Relaxed structures from a DFT study of Ni(cyclo[C(CHCH3)CHCHCHCH]) adsorbed on Ni/Si-terminated NiSi(111)

They can include metastable forms and reference structures, such as a clean host or a free molecule. Learned potentials proposed many of the starting structures, and made any amorphous part.

A slab (C7H8Ni43Si48), relaxed in rev-vdW-DF2 with the first 51 atoms held:
106
Lattice="12.2077 0 0 -3.6401 9.4845 0 0 0 25" pbc="T T F"
Si 10.925 0.632 6
Si 5.643 3.794 6
Si 0.36 6.955 6
Ni 10.224 2.833 6.214
Ni 4.942 5.995 6.214
Ni -0.341 9.156 6.214
Si 5.426 0.475 6.349
Si 0.144 3.637 6.349
Si 7.069 6.798 6.349
Si 1.746 1.488 6.425
Si 8.671 4.65 6.425
Si 3.389 7.811 6.425
Ni 3.874 2.291 6.56
Ni -1.409 5.453 6.56
Ni 5.516 8.614 6.56
Si 8.455 1.331 6.774
Si 3.172 4.492 6.774
Si -2.11 7.654 6.774
Ni 6.365 2.25 7.511
Ni 1.083 5.412 7.511
Ni 8.008 8.573 7.511
Ni -0.119 1.743 7.78
Ni 6.806 4.905 7.78
Ni 1.523 8.066 7.78
Si 9.998 2.662 8.517
Si 4.716 5.824 8.517
Si -0.567 8.985 8.517
Ni 2.372 1.702 8.731
Ni 9.297 4.863 8.731
Ni 4.015 8.025 8.731
Si 6.102 0.357 8.942
Si 4.499 2.505 8.866
Si 0.82 3.518 8.942
Si -0.783 5.667 8.866
Si 7.745 6.68 8.942
Si 6.142 8.828 8.866
Ni 8.229 1.16 9.077
Ni 2.947 4.321 9.077
Ni -2.336 7.483 9.077
Si 0.603 0.2 9.291
Si 7.528 3.361 9.291
Si 2.246 6.522 9.291
Ni 10.721 1.119 10.028
Ni 5.438 4.28 10.028
Ni 0.156 7.441 10.028
Ni 4.236 0.612 10.296
Ni -1.046 3.773 10.296
Ni 5.879 6.934 10.296
Si 2.147 1.531 11.033
Si 9.072 4.692 11.033
Si 3.789 7.854 11.033
Ni 6.727 0.565 11.245
Ni 1.415 3.723 11.249
Ni 8.364 6.889 11.254
Si 8.866 1.37 11.412
Si 3.566 4.5 11.411
Si -0.115 5.551 11.439
Si -1.701 7.687 11.418
Si 6.807 8.695 11.443
Si 5.171 2.372 11.484
Ni 0.385 0.005 11.572
Ni 7.314 3.169 11.586
Ni 2.022 6.341 11.578
Si -0.333 2.208 11.822
Si 6.6 5.379 11.796
Si 1.323 8.557 11.787
Ni 4.493 6.292 12.524
Ni 9.778 3.15 12.635
Ni -0.788 9.478 12.565
Ni 3.285 2.625 12.819
Ni -1.994 5.778 12.805
Ni 4.936 8.92 12.842
Si 6.532 0.268 13.639
Si 1.229 3.49 13.619
Si 8.193 6.53 13.641
Ni 5.725 2.496 13.71
Ni 0.46 5.691 13.65
Ni 7.377 8.766 13.653
Si 9.521 1.198 13.939
Si 2.594 6.347 13.934
Si -2.698 9.353 13.945
Si 7.847 3.209 13.957
Si 4.214 4.394 14.033
Ni 6.41 5 13.991
Si -1.031 7.52 14.007
Ni 1.162 8.178 13.969
Ni -0.505 1.839 14.074
Si 5.831 7.203 14.23
Si 4.169 0.93 14.33
Si -1.154 4.203 14.3
Ni 2.063 1.644 14.769
C -1.35 4.141 16.229
C -0.358 1.764 16.267
H 9.885 3.645 16.404
C 0.974 1.185 16.505
H 10.945 1.206 16.511
C -0.246 3.183 16.519
H -2.12 6.132 16.641
H 1.131 0.147 16.804
C 1.849 2.264 16.833
C 1.094 3.478 16.812
H -0.353 6.012 16.759
H 1.51 4.472 16.969
C -1.294 5.478 16.959
H 2.858 2.159 17.228
H -1.377 5.328 18.048

A slab (C7H8Ni43Si48), relaxed in rev-vdW-DF2 with the first 51 atoms held:
106
Lattice="12.2077 0 0 -3.6401 9.4845 0 0 0 25" pbc="T T F"
Si 10.925 0.632 6
Si 5.643 3.794 6
Si 0.36 6.955 6
Ni 10.224 2.833 6.214
Ni 4.942 5.995 6.214
Ni -0.341 9.156 6.214
Si 5.426 0.475 6.349
Si 0.144 3.637 6.349
Si 7.069 6.798 6.349
Si 1.746 1.488 6.425
Si 8.671 4.65 6.425
Si 3.389 7.811 6.425
Ni 3.874 2.291 6.56
Ni -1.409 5.453 6.56
Ni 5.516 8.614 6.56
Si 8.455 1.331 6.774
Si 3.172 4.492 6.774
Si -2.11 7.654 6.774
Ni 6.365 2.25 7.511
Ni 1.083 5.412 7.511
Ni 8.008 8.573 7.511
Ni -0.119 1.743 7.78
Ni 6.806 4.905 7.78
Ni 1.523 8.066 7.78
Si 9.998 2.662 8.517
Si 4.716 5.824 8.517
Si -0.567 8.985 8.517
Ni 2.372 1.702 8.731
Ni 9.297 4.863 8.731
Ni 4.015 8.025 8.731
Si 6.102 0.357 8.942
Si 4.499 2.505 8.866
Si 0.82 3.518 8.942
Si -0.783 5.667 8.866
Si 7.745 6.68 8.942
Si 6.142 8.828 8.866
Ni 8.229 1.16 9.077
Ni 2.947 4.321 9.077
Ni -2.336 7.483 9.077
Si 0.603 0.2 9.291
Si 7.528 3.361 9.291
Si 2.246 6.522 9.291
Ni 10.721 1.119 10.028
Ni 5.438 4.28 10.028
Ni 0.156 7.441 10.028
Ni 4.236 0.612 10.296
Ni -1.046 3.773 10.296
Ni 5.879 6.934 10.296
Si 2.147 1.531 11.033
Si 9.072 4.692 11.033
Si 3.789 7.854 11.033
Ni 6.739 0.552 11.218
Ni 8.361 6.877 11.224
Ni 1.423 3.729 11.274
Si 8.876 1.369 11.435
Si 3.574 4.506 11.422
Si -1.714 7.661 11.413
Si 5.199 2.366 11.477
Si -0.117 5.542 11.469
Si 6.806 8.691 11.501
Ni 0.378 0.013 11.583
Ni 7.322 3.174 11.584
Ni 2.03 6.334 11.561
Si -0.347 2.21 11.746
Si 6.604 5.391 11.811
Si 1.324 8.556 11.78
Ni -0.798 9.458 12.523
Ni 4.463 6.304 12.581
Ni 9.748 3.164 12.657
Ni 3.29 2.583 12.781
Ni -1.993 5.781 12.884
Ni 4.914 8.956 12.866
Si 6.53 0.359 13.617
Si 1.271 3.421 13.645
Si 8.168 6.596 13.628
Ni 5.689 2.572 13.729
Ni 0.482 5.735 13.652
Ni 7.364 8.85 13.725
Si 0.94 0.043 13.945
Ni -0.489 1.847 13.917
Si 2.591 6.6 13.882
Si 9.497 1.234 14.023
Si 7.813 3.291 13.964
Ni 6.348 5.064 14.01
Si -1.067 7.583 14.004
Ni 1.103 8.292 13.973
Si 4.146 4.367 14.068
Si 4.145 0.979 14.26
Si -1.058 4.124 14.294
Si 5.818 7.265 14.278
Ni 2.201 4.796 15.271
C -0.977 4.2 16.261
H -1.749 6.246 16.443
H 1.331 2.36 16.601
H 10.941 3.192 16.604
C 0.458 4.434 16.633
H 9.223 4.984 16.583
C 1.481 3.427 16.754
C -1.946 5.237 16.84
C 1.085 5.693 16.932
H 0.599 6.665 16.898
C 2.702 4.056 17.146
C 2.451 5.465 17.262
H 3.64 3.55 17.361
H 3.172 6.224 17.555
H -1.861 5.283 17.938

A slab (C7H8Ni43Si48), relaxed in rev-vdW-DF2 with the first 51 atoms held:
106
Lattice="12.2077 0 0 -3.6401 9.4845 0 0 0 25" pbc="T T F"
Si 10.925 0.632 6
Si 5.643 3.794 6
Si 0.36 6.955 6
Ni 10.224 2.833 6.214
Ni 4.942 5.995 6.214
Ni -0.341 9.156 6.214
Si 5.426 0.475 6.349
Si 0.144 3.637 6.349
Si 7.069 6.798 6.349
Si 1.746 1.488 6.425
Si 8.671 4.65 6.425
Si 3.389 7.811 6.425
Ni 3.874 2.291 6.56
Ni -1.409 5.453 6.56
Ni 5.516 8.614 6.56
Si 8.455 1.331 6.774
Si 3.172 4.492 6.774
Si -2.11 7.654 6.774
Ni 6.365 2.25 7.511
Ni 1.083 5.412 7.511
Ni 8.008 8.573 7.511
Ni -0.119 1.743 7.78
Ni 6.806 4.905 7.78
Ni 1.523 8.066 7.78
Si 9.998 2.662 8.517
Si 4.716 5.824 8.517
Si -0.567 8.985 8.517
Ni 2.372 1.702 8.731
Ni 9.297 4.863 8.731
Ni 4.015 8.025 8.731
Si 6.102 0.357 8.942
Si 4.499 2.505 8.866
Si 0.82 3.518 8.942
Si -0.783 5.667 8.866
Si 7.745 6.68 8.942
Si 6.142 8.828 8.866
Ni 8.229 1.16 9.077
Ni 2.947 4.321 9.077
Ni -2.336 7.483 9.077
Si 0.603 0.2 9.291
Si 7.528 3.361 9.291
Si 2.246 6.522 9.291
Ni 10.721 1.119 10.028
Ni 5.438 4.28 10.028
Ni 0.156 7.441 10.028
Ni 4.236 0.612 10.296
Ni -1.046 3.773 10.296
Ni 5.879 6.934 10.296
Si 2.147 1.531 11.033
Si 9.072 4.692 11.033
Si 3.789 7.854 11.033
Ni 6.738 0.569 11.209
Ni 1.421 3.717 11.275
Ni 8.356 6.883 11.258
Si 8.879 1.351 11.443
Si 3.572 4.49 11.417
Si -0.088 5.546 11.401
Si -1.72 7.695 11.389
Si 5.168 2.362 11.512
Si 6.818 8.688 11.529
Ni 0.378 0.016 11.59
Ni 7.313 3.167 11.579
Ni 2.038 6.335 11.574
Si -0.345 2.22 11.791
Si 6.585 5.369 11.777
Si 1.35 8.565 11.779
Ni 4.481 6.297 12.525
Ni 9.752 3.152 12.634
Ni -0.806 9.469 12.582
Ni -1.973 5.743 12.728
Ni 3.263 2.622 12.871
Ni 4.932 8.937 12.889
Si 6.545 0.325 13.612
Ni 0.469 5.675 13.611
Si 8.178 6.537 13.624
Ni 5.692 2.539 13.745
Si 1.205 3.443 13.676
Ni 7.4 8.819 13.78
Si 0.948 0.161 13.948
Si 2.583 6.362 13.947
Si -0.976 7.488 13.89
Si 9.49 1.236 14.043
Ni -0.541 1.91 13.986
Si 7.819 3.246 13.952
Si 4.181 4.412 14.038
Ni 6.382 5.033 13.972
Ni 1.182 8.197 13.963
Si 5.791 7.22 14.236
Si 4.181 0.908 14.292
Si -1.169 4.229 14.322
Ni -2.791 7.64 15.215
C -1.679 4.574 16.2
H 9.713 3.848 16.374
C -2.213 5.936 16.514
H 7.776 5.619 16.561
C 8.619 6.292 16.706
C -1.456 7.137 16.79
H -0.372 7.223 16.759
H -0.175 3.162 16.92
H 0.392 4.843 16.88
C -0.48 4.205 17.095
C 8.532 7.644 17.166
C -2.355 8.169 17.224
H 7.615 8.172 17.416
H -2.066 9.17 17.534
H -0.737 4.319 18.16

A slab (C7H8Ni43Si48), relaxed in rev-vdW-DF2 with the first 51 atoms held:
106
Lattice="12.2077 0 0 -3.6401 9.4845 0 0 0 25" pbc="T T F"
Si 10.925 0.632 6
Si 5.643 3.794 6
Si 0.36 6.955 6
Ni 10.224 2.833 6.214
Ni 4.942 5.995 6.214
Ni -0.341 9.156 6.214
Si 5.426 0.475 6.349
Si 0.144 3.637 6.349
Si 7.069 6.798 6.349
Si 1.746 1.488 6.425
Si 8.671 4.65 6.425
Si 3.389 7.811 6.425
Ni 3.874 2.291 6.56
Ni -1.409 5.453 6.56
Ni 5.516 8.614 6.56
Si 8.455 1.331 6.774
Si 3.172 4.492 6.774
Si -2.11 7.654 6.774
Ni 6.365 2.25 7.511
Ni 1.083 5.412 7.511
Ni 8.008 8.573 7.511
Ni -0.119 1.743 7.78
Ni 6.806 4.905 7.78
Ni 1.523 8.066 7.78
Si 9.998 2.662 8.517
Si 4.716 5.824 8.517
Si -0.567 8.985 8.517
Ni 2.372 1.702 8.731
Ni 9.297 4.863 8.731
Ni 4.015 8.025 8.731
Si 6.102 0.357 8.942
Si 4.499 2.505 8.866
Si 0.82 3.518 8.942
Si -0.783 5.667 8.866
Si 7.745 6.68 8.942
Si 6.142 8.828 8.866
Ni 8.229 1.16 9.077
Ni 2.947 4.321 9.077
Ni -2.336 7.483 9.077
Si 0.603 0.2 9.291
Si 7.528 3.361 9.291
Si 2.246 6.522 9.291
Ni 10.721 1.119 10.028
Ni 5.438 4.28 10.028
Ni 0.156 7.441 10.028
Ni 4.236 0.612 10.296
Ni -1.046 3.773 10.296
Ni 5.879 6.934 10.296
Si 2.147 1.531 11.033
Si 9.072 4.692 11.033
Si 3.789 7.854 11.033
Ni 8.381 6.893 11.21
Ni 6.701 0.554 11.277
Ni 1.431 3.721 11.259
Si 8.853 1.328 11.416
Si 5.192 2.384 11.402
Si 3.563 4.532 11.39
Si -1.685 7.681 11.437
Si -0.105 5.528 11.524
Si 6.809 8.685 11.514
Ni 0.387 0.006 11.576
Ni 7.321 3.174 11.572
Ni 2.021 6.339 11.589
Si -0.342 2.208 11.778
Si 6.632 5.404 11.779
Si 1.293 8.543 11.795
Ni 9.762 3.134 12.525
Ni 4.476 6.309 12.582
Ni 3.309 2.581 12.736
Ni -0.819 9.479 12.657
Ni -1.995 5.768 12.877
Ni 4.902 8.945 12.873
Ni 5.751 2.518 13.607
Si 1.25 3.377 13.626
Si 8.189 6.651 13.611
Si 6.483 0.284 13.679
Ni 7.332 8.865 13.749
Ni 0.474 5.66 13.776
Si 0.886 0.098 13.942
Si 7.863 3.205 13.946
Si 4.305 4.33 13.889
Si 2.588 6.492 13.945
Si 9.459 1.253 14.036
Ni -0.55 1.878 13.974
Ni 6.463 5.039 13.964
Si -1.076 7.541 14.018
Ni 1.096 8.238 13.994
Si -1.137 4.063 14.239
Si 4.122 1.075 14.347
Si 5.821 7.233 14.295
Ni 2.486 4.489 15.213
C 3.749 1.498 16.254
C 3.12 2.826 16.535
H 1.996 0.223 16.604
H 4.788 1.548 16.629
H 0.908 2.415 16.55
C 1.724 3.118 16.702
C 3.814 4.063 16.811
H 4.895 4.189 16.794
H -0.09 8.881 16.814
C 3.025 0.35 16.975
C 1.571 4.469 17.149
C 2.864 5.056 17.224
H 0.626 4.956 17.38
H 3.1 6.071 17.529
H 2.972 0.541 18.059

A slab (C7H8Ni43Si48), relaxed in rev-vdW-DF2 with the first 51 atoms held:
106
Lattice="12.2077 0 0 -3.6401 9.4845 0 0 0 25" pbc="T T F"
Si 10.925 0.632 6
Si 5.643 3.794 6
Si 0.36 6.955 6
Ni 10.224 2.833 6.214
Ni 4.942 5.995 6.214
Ni -0.341 9.156 6.214
Si 5.426 0.475 6.349
Si 0.144 3.637 6.349
Si 7.069 6.798 6.349
Si 1.746 1.488 6.425
Si 8.671 4.65 6.425
Si 3.389 7.811 6.425
Ni 3.874 2.291 6.56
Ni -1.409 5.453 6.56
Ni 5.516 8.614 6.56
Si 8.455 1.331 6.774
Si 3.172 4.492 6.774
Si -2.11 7.654 6.774
Ni 6.365 2.25 7.511
Ni 1.083 5.412 7.511
Ni 8.008 8.573 7.511
Ni -0.119 1.743 7.78
Ni 6.806 4.905 7.78
Ni 1.523 8.066 7.78
Si 9.998 2.662 8.517
Si 4.716 5.824 8.517
Si -0.567 8.985 8.517
Ni 2.372 1.702 8.731
Ni 9.297 4.863 8.731
Ni 4.015 8.025 8.731
Si 6.102 0.357 8.942
Si 4.499 2.505 8.866
Si 0.82 3.518 8.942
Si -0.783 5.667 8.866
Si 7.745 6.68 8.942
Si 6.142 8.828 8.866
Ni 8.229 1.16 9.077
Ni 2.947 4.321 9.077
Ni -2.336 7.483 9.077
Si 0.603 0.2 9.291
Si 7.528 3.361 9.291
Si 2.246 6.522 9.291
Ni 10.721 1.119 10.028
Ni 5.438 4.28 10.028
Ni 0.156 7.441 10.028
Ni 4.236 0.612 10.296
Ni -1.046 3.773 10.296
Ni 5.879 6.934 10.296
Si 2.147 1.531 11.033
Si 9.072 4.692 11.033
Si 3.789 7.854 11.033
Ni 1.452 3.734 11.205
Ni 8.381 6.886 11.215
Ni 6.71 0.575 11.299
Si 8.866 1.326 11.421
Si 5.188 2.395 11.385
Si 3.577 4.554 11.406
Si -0.089 5.54 11.449
Si -1.693 7.699 11.424
Si 6.834 8.69 11.482
Ni 0.39 0.019 11.601
Ni 7.343 3.175 11.571
Ni 2.044 6.35 11.592
Si -0.293 2.236 11.79
Si 6.601 5.393 11.769
Si 1.292 8.553 11.782
Ni 9.816 3.121 12.517
Ni 2.788 0.007 12.618
Ni 3.344 2.644 12.734
Ni -1.976 5.752 12.799
Ni 4.373 6.218 12.807
Ni 4.948 8.895 12.847
Ni 5.849 2.408 13.553
Si 1.321 3.566 13.58
Si 8.245 6.593 13.602
Si 6.538 0.142 13.679
Ni 0.438 5.73 13.675
Ni 7.374 8.829 13.73
Ni 6.534 4.947 13.927
Si 9.554 1.219 14.013
Ni -0.456 1.874 13.99
Si 7.939 3.13 13.95
Si -1.119 7.524 14.038
Ni 1.037 8.239 13.951
Si 4.389 4.147 14.127
Si -2.713 9.467 14.078
Si 4.207 1.003 14.209
Si -1.067 4.086 14.207
Si 2.519 6.527 14.193
Si 5.926 7.166 14.195
Ni 2.148 1.781 14.767
C 3.886 3.931 16.035
C 2.672 6.237 16.167
C 3.435 2.516 16.327
C 2.696 4.775 16.36
H 1.697 6.63 16.499
H 4.807 4.207 16.575
H 4.793 6.651 16.551
H 3.743 8.087 16.597
C 2.058 2.568 16.695
C 1.64 3.957 16.691
H 4.13 1.793 16.757
C 3.796 7.016 16.848
H 0.628 4.296 16.91
H 1.534 1.783 17.243
H 3.724 6.917 17.944
